Relaxed structures from a DFT study of interstitial C inside the layer in free-standing monolayer 2H-MoS2

They can include metastable forms and reference structures, such as a clean host or a free molecule. Learned potentials proposed many of the starting structures, and made any amorphous part.

A slab (CMo36S72, charge +2), relaxed in HSE06:
109
Lattice="18.902 0 0 -9.451 16.3696 0 0 0 19" pbc="T T F"
S 9.422 1.831 7.609
S 12.571 1.829 7.567
S 15.728 1.832 7.55
S 0.02 1.89 7.565
S 1.597 4.547 7.638
S -1.581 4.579 7.57
S 7.858 4.551 7.641
S 10.999 4.562 7.599
S 14.153 4.568 7.567
S -3.159 7.291 7.583
S 0.011 7.278 7.599
S 3.167 7.264 7.638
S 9.439 7.288 7.641
S 12.577 7.294 7.608
S -4.737 10.014 7.625
S -1.573 10.005 7.599
S 1.588 9.996 7.608
S 4.743 9.995 7.638
S -3.153 12.733 7.631
S 0 12.729 7.599
S 3.154 12.72 7.599
S 6.311 12.713 7.638
S 4.695 15.449 7.57
S 7.824 15.407 7.565
S -1.59 15.465 7.625
S 1.558 15.46 7.583
S 6.271 1.823 7.671
S 4.724 4.522 7.677
S 6.306 7.272 7.654
S 7.897 10.017 7.677
S 11.008 10.027 7.671
S -6.32 12.764 7.737
S -7.808 15.421 7.696
S -4.763 15.461 7.738
S 3.156 1.753 7.759
S 9.51 12.76 7.759
Mo 12.587 0.008 9.119
Mo 15.715 0.009 9.104
Mo 18.803 0.057 9.079
Mo 11.016 2.736 9.138
Mo 14.157 2.74 9.104
Mo 17.3 2.755 9.105
Mo -0.01 5.462 9.149
Mo 12.59 5.461 9.138
Mo 15.738 5.465 9.119
Mo -1.575 8.181 9.14
Mo 0.008 10.909 9.148
Mo 1.578 13.643 9.14
Mo 4.716 13.647 9.149
Mo 6.333 0.001 9.216
Mo 9.456 0.004 9.151
Mo 1.56 2.743 9.203
Mo 7.872 2.732 9.191
Mo 3.149 5.457 9.203
Mo 6.301 5.455 9.207
Mo 9.446 5.46 9.177
Mo 1.577 8.183 9.164
Mo 4.728 8.183 9.195
Mo 7.877 8.185 9.207
Mo 11.021 8.186 9.191
Mo 14.176 8.178 9.151
Mo -6.286 10.885 9.215
Mo -3.136 10.903 9.167
Mo 3.153 10.912 9.164
Mo 6.299 10.914 9.203
Mo -4.676 13.613 9.238
Mo -1.559 13.634 9.167
Mo 7.855 13.647 9.202
Mo 4.721 2.721 9.255
Mo 9.454 10.921 9.255
Mo -7.826 13.683 9.382
Mo -6.312 16.305 9.382
C -8.294 15.702 10.315
S 15.721 1.836 10.648
S 9.471 1.819 10.708
S 12.601 1.827 10.668
S -0.076 1.856 10.684
S 7.889 4.549 10.743
S 11.035 4.542 10.701
S 14.169 4.544 10.668
S -1.607 4.554 10.674
S 1.542 4.572 10.734
S -3.149 7.262 10.686
S -0.013 7.276 10.7
S 3.138 7.287 10.737
S 9.456 7.263 10.742
S 12.611 7.258 10.708
S -4.685 9.96 10.726
S -1.557 9.986 10.7
S 1.573 10.005 10.708
S 4.71 10.009 10.737
S -3.081 12.692 10.746
S 0.024 12.724 10.7
S 3.144 12.743 10.7
S 6.262 12.748 10.734
S -1.517 15.447 10.726
S 1.587 15.466 10.686
S 4.704 15.484 10.674
S 7.805 15.507 10.684
S 6.335 1.82 10.775
S 3.118 1.862 10.811
S 4.725 4.568 10.769
S 6.298 7.277 10.753
S 7.858 9.994 10.769
S 11.042 9.973 10.775
S -6.18 12.61 10.803
S 9.397 12.738 10.811
S -4.56 15.416 10.804
S -7.335 15.148 11.45

A slab (CMo36S72, charge +1, net moment 1 μB), relaxed in HSE06:
109
Lattice="18.902 0 0 -9.451 16.3696 0 0 0 19" pbc="T T F"
S 7.633 15.32 7.673
S 0.036 1.968 7.839
S -7.729 15.417 7.84
S 12.595 1.836 7.94
S 15.756 1.87 7.913
S 4.698 9.971 7.94
S 7.888 9.989 7.94
S 3.096 12.7 7.922
S 6.232 12.653 7.865
S 9.498 12.71 7.913
S 4.623 15.439 7.865
S 1.533 15.452 7.94
S 3.183 1.837 8.007
S 6.325 1.83 7.975
S 9.459 1.827 7.962
S -1.564 4.546 7.999
S 1.599 4.542 8.011
S 4.748 4.562 7.975
S 7.899 4.56 7.969
S 11.046 4.564 7.972
S 14.192 4.571 7.978
S -3.148 7.269 8.012
S -0.008 7.261 8.001
S 3.143 7.266 7.979
S 6.312 7.278 7.962
S 9.476 7.283 7.972
S 12.619 7.285 7.995
S -4.73 10.009 8.012
S -1.595 9.992 8.002
S 1.546 9.981 7.972
S 11.055 10.005 7.978
S -6.296 12.742 7.999
S -3.167 12.732 8.001
S -0.034 12.717 7.972
S -4.718 15.483 8.011
S -1.586 15.458 7.979
Mo 9.354 16.314 8.954
Mo 4.693 13.622 9.429
Mo 7.83 13.587 9.358
Mo 6.231 16.357 9.358
Mo 6.316 0.016 9.537
Mo 9.448 0.004 9.511
Mo -1.531 2.693 9.505
Mo 7.9 2.741 9.518
Mo 11.037 2.735 9.506
Mo 14.185 2.728 9.489
Mo 4.772 2.755 9.532
Mo 3.172 5.461 9.537
Mo 6.324 5.471 9.518
Mo 9.47 5.467 9.521
Mo 12.615 5.46 9.534
Mo 1.572 8.176 9.535
Mo 4.728 8.18 9.511
Mo 7.887 8.191 9.506
Mo 11.036 8.194 9.534
Mo -0.012 10.906 9.532
Mo 3.135 10.899 9.494
Mo 6.281 10.894 9.466
Mo 9.455 10.92 9.49
Mo -1.584 13.643 9.535
Mo 1.556 13.634 9.494
Mo -7.884 13.696 9.505
Mo 3.124 16.362 9.466
Mo 3.168 0.031 9.564
Mo 1.611 2.728 9.564
Mo -3.139 5.442 9.553
Mo 0.014 5.444 9.551
Mo -4.723 8.186 9.558
Mo -1.575 8.176 9.556
Mo -6.308 10.93 9.553
Mo -3.158 10.917 9.556
Mo -4.73 13.66 9.551
C 0.759 0.438 10.666
S 7.894 15.471 10.743
S 15.756 1.745 10.985
S 12.614 1.801 11.034
S 4.724 10.01 11.042
S 7.867 10.023 11.034
S 3.153 12.733 11.022
S 6.29 12.74 10.968
S 9.389 12.772 10.985
S 4.727 15.446 10.968
S 1.58 15.456 11.042
S 6.344 1.841 11.081
S 9.474 1.824 11.061
S 3.247 1.874 11.101
S -1.556 4.495 11.087
S 11.037 4.543 11.07
S 14.181 4.517 11.078
S 1.611 4.564 11.092
S 4.766 4.573 11.081
S 7.9 4.56 11.068
S -3.147 7.262 11.104
S 0.008 7.267 11.098
S 3.165 7.284 11.077
S 6.316 7.292 11.061
S 9.454 7.286 11.07
S 12.599 7.274 11.093
S -4.735 10.012 11.104
S -1.575 10.004 11.097
S 1.579 10.005 11.07
S 11.003 10.022 11.078
S -3.153 12.743 11.097
S 0.004 12.734 11.07
S -6.336 12.774 11.087
S -4.693 15.483 11.092
S -1.56 15.468 11.077
S 0.103 1.895 11.327
S -7.758 15.511 11.326

A slab (CMo36S72, charge +1, net moment 1 μB), relaxed in HSE06:
109
Lattice="18.902 0 0 -9.451 16.3696 0 0 0 19" pbc="T T F"
S 7.688 15.299 7.668
S 4.624 15.418 7.831
S 9.458 1.833 7.91
S 12.588 1.838 7.882
S 0.066 1.919 7.902
S 15.738 1.853 7.865
S 7.897 4.576 7.941
S 11.04 4.58 7.926
S 14.186 4.58 7.93
S 1.551 9.964 7.949
S 4.708 9.971 7.937
S -0.034 12.703 7.93
S 3.105 12.685 7.895
S 6.261 12.664 7.895
S 1.532 15.44 7.884
S -1.587 15.453 7.933
S 3.205 1.835 8.036
S 6.33 1.836 7.951
S -1.568 4.536 7.956
S 1.617 4.518 8.01
S 4.751 4.567 7.977
S 0 7.236 7.983
S -3.151 7.275 7.972
S 3.15 7.254 7.975
S 6.315 7.291 7.955
S 9.471 7.305 7.955
S 12.609 7.305 7.962
S -4.742 10.022 7.987
S -1.596 9.983 7.969
S 7.891 10.009 7.951
S 11.038 10.034 7.985
S -3.18 12.734 7.976
S 9.493 12.739 7.968
S -6.323 12.775 8.019
S -7.873 15.496 8.043
S -4.739 15.49 8.004
Mo 18.51 0.003 9.218
Mo 6.205 16.34 9.348
Mo 14.171 2.73 9.438
Mo 17.328 2.686 9.445
Mo 4.681 13.619 9.419
Mo 7.825 13.619 9.423
Mo 3.113 16.361 9.411
Mo 6.339 0.016 9.508
Mo 9.454 0.002 9.455
Mo 7.915 2.747 9.481
Mo 11.038 2.74 9.452
Mo 4.808 2.763 9.539
Mo -3.144 5.444 9.508
Mo 0.015 5.412 9.533
Mo 3.172 5.457 9.544
Mo 6.334 5.481 9.506
Mo 9.473 5.476 9.489
Mo 12.611 5.468 9.489
Mo -4.723 8.19 9.525
Mo -1.577 8.165 9.523
Mo 1.573 8.163 9.519
Mo 4.727 8.179 9.507
Mo 7.889 8.2 9.504
Mo 11.035 8.204 9.519
Mo -3.156 10.913 9.526
Mo -0.012 10.897 9.497
Mo 3.131 10.892 9.477
Mo 6.279 10.892 9.478
Mo 9.443 10.931 9.518
Mo -1.577 13.639 9.493
Mo 1.554 13.627 9.45
Mo -4.719 13.669 9.547
Mo 3.238 0.043 9.637
Mo 1.669 2.738 9.584
Mo -6.304 10.938 9.55
Mo -7.893 13.675 9.57
C 1.127 0.4 10.453
S 15.725 1.757 10.948
S 7.744 15.449 10.928
S 4.678 15.45 10.945
S 9.489 1.821 11.011
S 12.604 1.802 10.979
S -1.577 4.469 11.043
S 11.042 4.542 11.026
S 14.172 4.52 11.028
S 7.916 4.561 11.04
S 1.569 9.999 11.047
S 4.709 10.006 11.039
S 0.006 12.729 11.029
S 3.133 12.731 10.998
S 6.255 12.731 10.985
S 9.388 12.768 11.046
S -1.531 15.464 11.034
S 1.575 15.456 10.989
S 0.115 1.668 11.146
S 6.393 1.836 11.06
S 1.601 4.557 11.111
S 4.79 4.59 11.079
S -0.001 7.248 11.07
S -3.15 7.256 11.068
S 3.161 7.285 11.074
S 6.32 7.295 11.056
S 9.461 7.284 11.054
S 12.604 7.272 11.061
S -4.723 10.006 11.081
S -1.573 9.995 11.063
S 7.858 10.017 11.051
S 11.012 10.018 11.078
S -3.131 12.736 11.069
S -6.298 12.756 11.107
S -4.607 15.476 11.112
S 3.326 1.92 11.156
S -7.644 15.455 11.332

A slab (CMo36S72), relaxed in HSE06:
109
Lattice="18.902 0 0 -9.451 16.3696 0 0 0 19" pbc="T T F"
S -1.573 4.645 7.897
S -4.72 10.006 7.949
S -1.573 10.012 7.949
S 1.573 10.006 7.949
S -3.141 12.728 7.948
S -0.006 12.728 7.949
S -7.789 15.411 7.896
S 4.642 15.411 7.897
S -1.573 15.456 7.949
S 0.041 1.841 7.964
S 3.169 1.814 7.956
S 6.309 1.819 7.951
S 9.446 1.819 7.951
S 12.587 1.814 7.957
S 15.716 1.841 7.966
S 4.73 4.549 7.954
S 7.878 4.549 7.952
S 11.025 4.549 7.954
S 1.581 4.564 7.956
S 14.174 4.564 7.957
S -3.154 7.303 7.951
S 0.007 7.303 7.952
S 3.155 7.281 7.951
S 6.304 7.275 7.952
S 9.451 7.274 7.952
S 12.6 7.281 7.951
S 4.724 9.998 7.951
S 7.877 10 7.954
S 11.031 9.998 7.951
S -6.277 12.713 7.951
S 3.131 12.713 7.952
S 6.29 12.72 7.956
S 9.466 12.72 7.956
S 7.878 15.416 7.965
S -4.697 15.451 7.951
S 1.55 15.451 7.951
Mo 6.315 -0.002 9.5
Mo 9.44 -0.002 9.5
C 17.33 0.909 9.5
Mo 1.609 2.746 9.5
Mo 4.739 2.726 9.5
Mo 7.878 2.73 9.5
Mo 11.016 2.726 9.5
Mo 14.147 2.746 9.501
Mo -1.572 2.92 9.5
Mo -3.142 5.492 9.5
Mo -0.004 5.492 9.5
Mo 3.156 5.467 9.5
Mo 6.305 5.458 9.5
Mo 9.451 5.458 9.5
Mo 12.599 5.467 9.5
Mo -4.729 8.197 9.5
Mo -1.573 8.204 9.5
Mo 1.582 8.197 9.5
Mo 4.729 8.184 9.5
Mo 7.878 8.182 9.5
Mo 11.026 8.184 9.5
Mo -6.291 10.903 9.5
Mo -3.146 10.915 9.5
Mo -0.001 10.915 9.5
Mo 3.144 10.903 9.5
Mo 6.295 10.904 9.5
Mo 9.46 10.904 9.5
Mo -7.84 13.629 9.5
Mo -4.707 13.632 9.5
Mo -1.573 13.638 9.5
Mo 1.56 13.632 9.5
Mo 4.693 13.629 9.5
Mo 7.878 13.605 9.5
Mo -9.282 16.274 9.5
Mo -6.271 16.346 9.5
Mo 3.124 16.346 9.5
Mo 6.136 16.273 9.5
S 0.041 1.841 11.036
S 3.169 1.814 11.044
S 6.309 1.819 11.049
S 9.446 1.819 11.049
S 12.587 1.814 11.044
S 15.716 1.84 11.035
S 4.73 4.549 11.046
S 7.878 4.549 11.048
S 11.025 4.549 11.046
S 1.581 4.564 11.044
S 14.174 4.564 11.044
S -3.154 7.303 11.049
S 0.007 7.303 11.049
S 3.155 7.281 11.049
S 6.304 7.274 11.048
S 9.451 7.274 11.048
S 12.6 7.281 11.049
S 4.724 9.998 11.049
S 7.878 10 11.046
S 11.031 9.998 11.049
S -6.278 12.713 11.049
S 3.131 12.713 11.049
S 6.29 12.72 11.044
S 9.466 12.72 11.044
S 7.878 15.416 11.035
S -4.697 15.451 11.049
S 1.55 15.451 11.049
S -1.573 4.645 11.104
S -4.72 10.006 11.051
S -1.573 10.012 11.052
S 1.573 10.006 11.051
S -3.141 12.728 11.052
S -0.006 12.728 11.052
S -7.788 15.411 11.103
S 4.642 15.411 11.103
S -1.574 15.456 11.051

A slab (CMo36S72, charge -1, net moment 1 μB), relaxed in r2SCAN+rVV10:
109
Lattice="19.0338 0 0 -9.5169 16.4837 0 0 0 19" pbc="T T F"
S 8.38 15.253 7.692
S -0.445 1.575 7.893
S 6.346 12.803 8.043
S -7.647 15.428 7.997
S 3.149 1.805 8.121
S 15.624 2.044 8.097
S 1.533 4.527 8.092
S -1.657 4.645 8.101
S 4.74 4.556 8.128
S -0.015 7.333 8.119
S 3.157 7.309 8.102
S 6.338 7.31 8.125
S 7.945 10.048 8.11
S -1.572 10.077 8.14
S 1.59 10.079 8.105
S 4.755 10.061 8.089
S -6.24 12.747 8.129
S 9.618 12.731 8.078
S -3.119 12.802 8.15
S 0.022 12.829 8.132
S 3.185 12.849 8.095
S -4.659 15.531 8.14
S 1.589 15.596 8.14
S 4.778 15.668 8.108
S 6.345 1.819 8.151
S 9.495 1.847 8.177
S 12.61 1.877 8.185
S 7.916 4.576 8.164
S 11.07 4.602 8.197
S 14.198 4.67 8.186
S 9.512 7.321 8.166
S 12.673 7.347 8.187
S -3.192 7.357 8.158
S 11.138 10.043 8.151
S -4.727 10.058 8.165
S -1.552 15.566 8.156
C 17.514 0.284 8.436
Mo -9.261 16.257 9.465
Mo 17.27 2.834 9.648
Mo 3.188 11 9.645
Mo 6.346 10.991 9.632
Mo -7.827 13.683 9.645
Mo 7.973 13.685 9.556
Mo 4.807 13.775 9.61
Mo 9.525 0.003 9.72
Mo 12.677 0.016 9.706
Mo 15.781 0.262 9.662
Mo 1.562 2.726 9.674
Mo 4.735 2.723 9.684
Mo 7.901 2.749 9.723
Mo 14.165 2.849 9.743
Mo -3.196 5.545 9.716
Mo -0.03 5.484 9.655
Mo 3.133 5.473 9.656
Mo 6.313 5.49 9.693
Mo 9.481 5.506 9.736
Mo 1.588 8.243 9.66
Mo 4.745 8.235 9.658
Mo 7.912 8.242 9.69
Mo -4.757 8.256 9.736
Mo -1.58 8.253 9.697
Mo 11.089 8.252 9.732
Mo -6.309 10.963 9.716
Mo -3.138 10.984 9.715
Mo 0.027 10.993 9.683
Mo 9.538 10.967 9.671
Mo -4.695 13.706 9.706
Mo -1.548 13.73 9.708
Mo 1.611 13.752 9.676
Mo -6.278 16.426 9.662
Mo -3.135 16.473 9.713
Mo 11.051 2.77 9.751
Mo 12.642 5.546 9.759
S -0.082 1.694 11.03
S 7.968 15.585 11.005
S 3.133 1.797 11.223
S 1.547 4.54 11.213
S -1.597 4.601 11.245
S 4.707 4.566 11.226
S 0.016 7.313 11.221
S 3.158 7.309 11.211
S 6.309 7.332 11.236
S 1.622 10.076 11.217
S 4.764 10.084 11.198
S 7.912 10.094 11.218
S 0.052 12.817 11.246
S 3.239 12.845 11.186
S 9.523 12.834 11.174
S 6.386 12.852 11.153
S -7.851 15.493 11.228
S 4.793 15.59 11.223
S 6.311 1.827 11.265
S 9.475 1.829 11.291
S 12.631 1.837 11.294
S 15.778 1.955 11.277
S 7.878 4.586 11.274
S 11.054 4.605 11.308
S 14.238 4.662 11.308
S 9.476 7.348 11.277
S -3.155 7.355 11.28
S 12.67 7.371 11.306
S -4.727 10.08 11.286
S -1.542 10.075 11.257
S 11.097 10.091 11.27
S -6.297 12.794 11.256
S -3.122 12.809 11.274
S -4.717 15.546 11.256
S -1.559 15.556 11.275
S 1.603 15.559 11.26

A slab (CMo36S72, charge -1, net moment 1 μB), relaxed in r2SCAN+rVV10:
109
Lattice="19.0338 0 0 -9.5169 16.4837 0 0 0 19" pbc="T T F"
S 3.188 1.826 7.948
S 6.351 1.832 7.945
S 9.51 1.831 7.946
S 1.59 4.596 7.948
S 4.76 4.581 7.946
S 7.931 4.579 7.946
S 11.101 4.581 7.949
S -1.588 4.666 7.893
S -3.178 7.349 7.947
S 0.003 7.348 7.948
S 3.175 7.33 7.945
S 6.346 7.326 7.946
S 9.514 7.324 7.946
S 12.686 7.329 7.946
S -4.756 10.073 7.945
S -1.586 10.077 7.945
S 1.583 10.075 7.946
S 4.754 10.068 7.945
S 7.93 10.07 7.947
S 11.105 10.067 7.944
S -6.326 12.801 7.943
S -3.165 12.816 7.944
S -0.007 12.816 7.945
S 3.153 12.802 7.947
S 6.331 12.811 7.95
S 9.528 12.809 7.947
S -7.851 15.521 7.885
S 4.678 15.523 7.887
S 7.93 15.516 7.943
S -4.735 15.559 7.944
S -1.585 15.563 7.945
S 1.562 15.56 7.947
S 12.673 1.825 7.953
S 0.044 1.853 7.952
S 15.813 1.854 7.951
S 14.269 4.594 7.951
Mo 9.507 -0.001 9.501
C 17.45 0.909 9.5
Mo 4.769 2.747 9.499
Mo 7.931 2.748 9.5
Mo 11.09 2.747 9.502
Mo 1.622 2.769 9.499
Mo 14.242 2.769 9.503
Mo -1.59 2.931 9.502
Mo -3.168 5.522 9.503
Mo -0.006 5.522 9.502
Mo 3.175 5.502 9.5
Mo 6.346 5.495 9.499
Mo 9.515 5.494 9.501
Mo 12.686 5.504 9.502
Mo 4.759 8.242 9.5
Mo 7.93 8.241 9.499
Mo 11.101 8.241 9.5
Mo -4.765 8.251 9.501
Mo -1.587 8.256 9.502
Mo 1.589 8.251 9.501
Mo -3.17 10.988 9.501
Mo -0.003 10.987 9.502
Mo 3.168 10.979 9.501
Mo 6.337 10.978 9.499
Mo 9.524 10.98 9.498
Mo 12.693 10.977 9.499
Mo -7.901 13.73 9.498
Mo -4.745 13.728 9.499
Mo -1.587 13.734 9.501
Mo 1.572 13.728 9.502
Mo 4.726 13.733 9.501
Mo 7.932 13.703 9.498
Mo -9.356 16.378 9.498
Mo 6.185 16.383 9.501
Mo -6.322 16.459 9.498
Mo -3.163 16.481 9.499
Mo 3.151 16.457 9.502
S 3.189 1.825 11.049
S 0.046 1.852 11.048
S 6.333 12.811 11.049
S 9.528 12.81 11.048
S 6.35 1.832 11.054
S 9.509 1.831 11.056
S 12.673 1.825 11.052
S 15.815 1.852 11.052
S 1.592 4.595 11.052
S 4.761 4.58 11.052
S 7.93 4.579 11.054
S 11.1 4.581 11.054
S 14.269 4.595 11.055
S -1.587 4.666 11.112
S -3.179 7.35 11.057
S 0.004 7.348 11.056
S 3.176 7.329 11.055
S 6.346 7.326 11.053
S 9.514 7.325 11.054
S 12.685 7.33 11.057
S -4.758 10.075 11.056
S -1.587 10.078 11.058
S 1.584 10.075 11.057
S 4.756 10.068 11.056
S 7.931 10.07 11.051
S 11.105 10.069 11.055
S -6.327 12.802 11.053
S -3.167 12.817 11.056
S -0.008 12.816 11.057
S 3.154 12.802 11.056
S -7.85 15.521 11.111
S 4.679 15.522 11.115
S 7.931 15.514 11.056
S -4.737 15.559 11.053
S -1.587 15.563 11.056
S 1.562 15.561 11.056

A slab (CMo36S72, charge -1, net moment 1 μB), relaxed in r2SCAN+rVV10:
109
Lattice="19.0338 0 0 -9.5169 16.4837 0 0 0 19" pbc="T T F"
S 4.726 15.548 7.831
S 12.653 1.864 7.943
S 15.729 1.986 7.888
S -1.617 4.73 7.938
S 3.169 12.807 7.93
S 6.356 12.771 7.943
S 8 15.373 7.887
S -7.814 15.463 7.938
S 1.574 15.569 7.93
S -0.222 1.702 7.956
S 3.143 1.796 7.983
S 6.336 1.818 7.97
S 9.501 1.838 7.961
S 1.542 4.569 7.983
S 4.736 4.564 7.973
S 7.919 4.578 7.979
S 11.089 4.599 7.99
S 14.248 4.65 7.993
S 3.157 7.323 7.97
S 6.339 7.314 7.979
S 9.514 7.323 7.999
S 12.681 7.346 8.011
S -3.188 7.382 8.005
S -0.007 7.366 7.989
S 7.942 10.049 7.99
S -4.75 10.077 8.008
S -1.585 10.089 7.988
S 1.584 10.08 7.966
S 4.757 10.054 7.961
S 11.117 10.054 8.011
S -6.302 12.777 8.004
S -3.157 12.811 7.988
S 0 12.819 7.958
S 9.566 12.759 7.993
S -4.726 15.539 7.989
S -1.58 15.561 7.966
C 17.632 1.021 9.143
Mo 6.306 16.46 9.344
Mo 9.524 0 9.508
Mo 4.746 2.726 9.521
Mo 7.918 2.741 9.525
Mo 11.079 2.749 9.522
Mo 14.215 2.796 9.508
Mo -1.616 2.995 9.527
Mo -0.036 5.545 9.546
Mo 3.149 5.492 9.521
Mo 6.325 5.482 9.53
Mo 9.499 5.49 9.546
Mo 4.748 8.232 9.525
Mo 7.92 8.226 9.546
Mo 1.589 8.262 9.533
Mo 0.011 11.003 9.53
Mo 3.177 10.993 9.508
Mo 6.336 10.965 9.522
Mo -1.567 13.737 9.53
Mo 1.597 13.741 9.492
Mo 4.762 13.744 9.46
Mo 7.944 13.657 9.508
Mo -9.316 16.332 9.526
Mo -6.318 16.425 9.545
Mo -3.152 16.473 9.533
Mo 3.182 16.481 9.46
Mo 1.588 2.747 9.554
Mo 12.668 5.517 9.559
Mo -3.186 5.56 9.559
Mo 11.095 8.236 9.568
Mo -4.766 8.265 9.571
Mo -1.583 8.279 9.556
Mo -6.327 10.969 9.571
Mo -3.157 10.997 9.557
Mo 9.528 10.957 9.559
Mo -7.88 13.69 9.559
Mo -4.724 13.718 9.556
S 15.815 1.842 11.009
S 3.195 12.843 11.039
S 7.918 15.52 11.008
S 1.619 15.574 11.039
S 4.793 15.586 10.996
S 0.027 1.845 11.07
S 3.17 1.811 11.081
S 6.336 1.827 11.081
S 9.508 1.821 11.076
S 12.674 1.812 11.05
S 1.569 4.584 11.081
S 4.731 4.562 11.073
S 7.907 4.565 11.089
S 11.082 4.567 11.098
S 14.256 4.593 11.101
S 3.165 7.319 11.082
S 6.322 7.31 11.089
S 9.496 7.312 11.111
S 12.679 7.333 11.127
S -3.176 7.373 11.123
S 0.011 7.367 11.104
S -4.739 10.083 11.128
S -1.562 10.102 11.109
S 1.603 10.097 11.082
S 4.746 10.068 11.076
S 7.912 10.059 11.098
S 11.105 10.06 11.126
S -6.304 12.792 11.123
S -3.134 12.826 11.109
S 0.033 12.838 11.075
S 6.322 12.815 11.05
S 9.521 12.794 11.1
S -4.717 15.555 11.104
S -1.556 15.569 11.081
S -1.609 4.689 11.169
S -7.846 15.491 11.168

A slab (CMo36S72, charge -1, net moment 3 μB), relaxed in r2SCAN+rVV10:
109
Lattice="19.0338 0 0 -9.5169 16.4837 0 0 0 19" pbc="T T F"
S 7.574 15.364 7.637
S 6.235 12.718 7.945
S 4.612 15.528 7.944
S 12.684 1.846 8.029
S 0.078 1.929 8.024
S 15.875 1.873 7.992
S 4.714 10.033 8.038
S 7.938 10.065 8.029
S 3.088 12.774 8.015
S 9.557 12.815 7.992
S -7.811 15.59 8.025
S 1.526 15.553 8.037
S 9.529 1.84 8.067
S 6.38 1.852 8.098
S -1.556 4.571 8.104
S 1.625 4.58 8.132
S 4.791 4.603 8.098
S 7.962 4.6 8.077
S 11.129 4.6 8.069
S 14.302 4.6 8.074
S -3.165 7.32 8.115
S -0.006 7.305 8.116
S 3.164 7.319 8.093
S 6.356 7.336 8.067
S 9.546 7.342 8.069
S 12.713 7.342 8.093
S 1.543 10.045 8.079
S -4.762 10.087 8.115
S -1.61 10.062 8.111
S 11.133 10.09 8.075
S -3.196 12.831 8.116
S -0.049 12.801 8.079
S -6.339 12.855 8.104
S -4.741 15.605 8.131
S -1.599 15.568 8.093
S 3.23 1.868 8.152
Mo 9.209 16.31 9.075
Mo 7.839 13.684 9.421
Mo 6.251 16.434 9.421
Mo 4.695 13.702 9.519
Mo 9.517 0.004 9.624
Mo -1.549 2.704 9.602
Mo 14.29 2.735 9.58
Mo 7.973 2.77 9.635
Mo 11.124 2.756 9.608
Mo 6.383 5.524 9.635
Mo 9.547 5.514 9.626
Mo 12.711 5.499 9.635
Mo 4.759 8.244 9.624
Mo 7.946 8.259 9.609
Mo 11.116 8.262 9.635
Mo -0.019 10.981 9.647
Mo 3.144 10.971 9.602
Mo 6.31 10.963 9.562
Mo 9.511 11.011 9.58
Mo 1.554 13.725 9.602
Mo -7.953 13.794 9.602
Mo 3.13 16.471 9.562
Mo 6.374 0.021 9.666
Mo 3.253 0.059 9.716
Mo 1.676 2.792 9.715
Mo 4.837 2.795 9.673
Mo -3.15 5.474 9.658
Mo 0.025 5.479 9.674
Mo 3.204 5.514 9.667
Mo -4.754 8.247 9.664
Mo -1.586 8.234 9.67
Mo 1.58 8.235 9.654
Mo -6.353 11.022 9.658
Mo -3.182 10.998 9.67
Mo -1.598 13.739 9.654
Mo -4.762 13.771 9.674
C 0.921 0.533 10.573
S 7.885 15.544 10.883
S 15.871 1.732 11.074
S 12.713 1.809 11.136
S 7.921 10.108 11.136
S 3.162 12.818 11.134
S 6.313 12.824 11.059
S 9.433 12.882 11.075
S 4.744 15.543 11.058
S 9.558 1.839 11.177
S 6.421 1.863 11.213
S -1.565 4.51 11.201
S 14.288 4.537 11.177
S 1.635 4.625 11.245
S 4.822 4.633 11.214
S 7.974 4.606 11.187
S 11.126 4.579 11.178
S -3.171 7.309 11.217
S 0.004 7.317 11.222
S 9.527 7.349 11.178
S 12.689 7.328 11.2
S 3.192 7.351 11.205
S 6.37 7.361 11.178
S -4.775 10.087 11.217
S -1.592 10.073 11.217
S 1.582 10.077 11.192
S 4.751 10.085 11.156
S 11.071 10.109 11.177
S -3.18 12.833 11.221
S -0.001 12.82 11.191
S -6.395 12.877 11.201
S -4.696 15.591 11.245
S -1.557 15.576 11.205
S 1.59 15.56 11.155
S 3.329 1.924 11.272
S 0.139 1.868 11.363
S -7.831 15.672 11.363
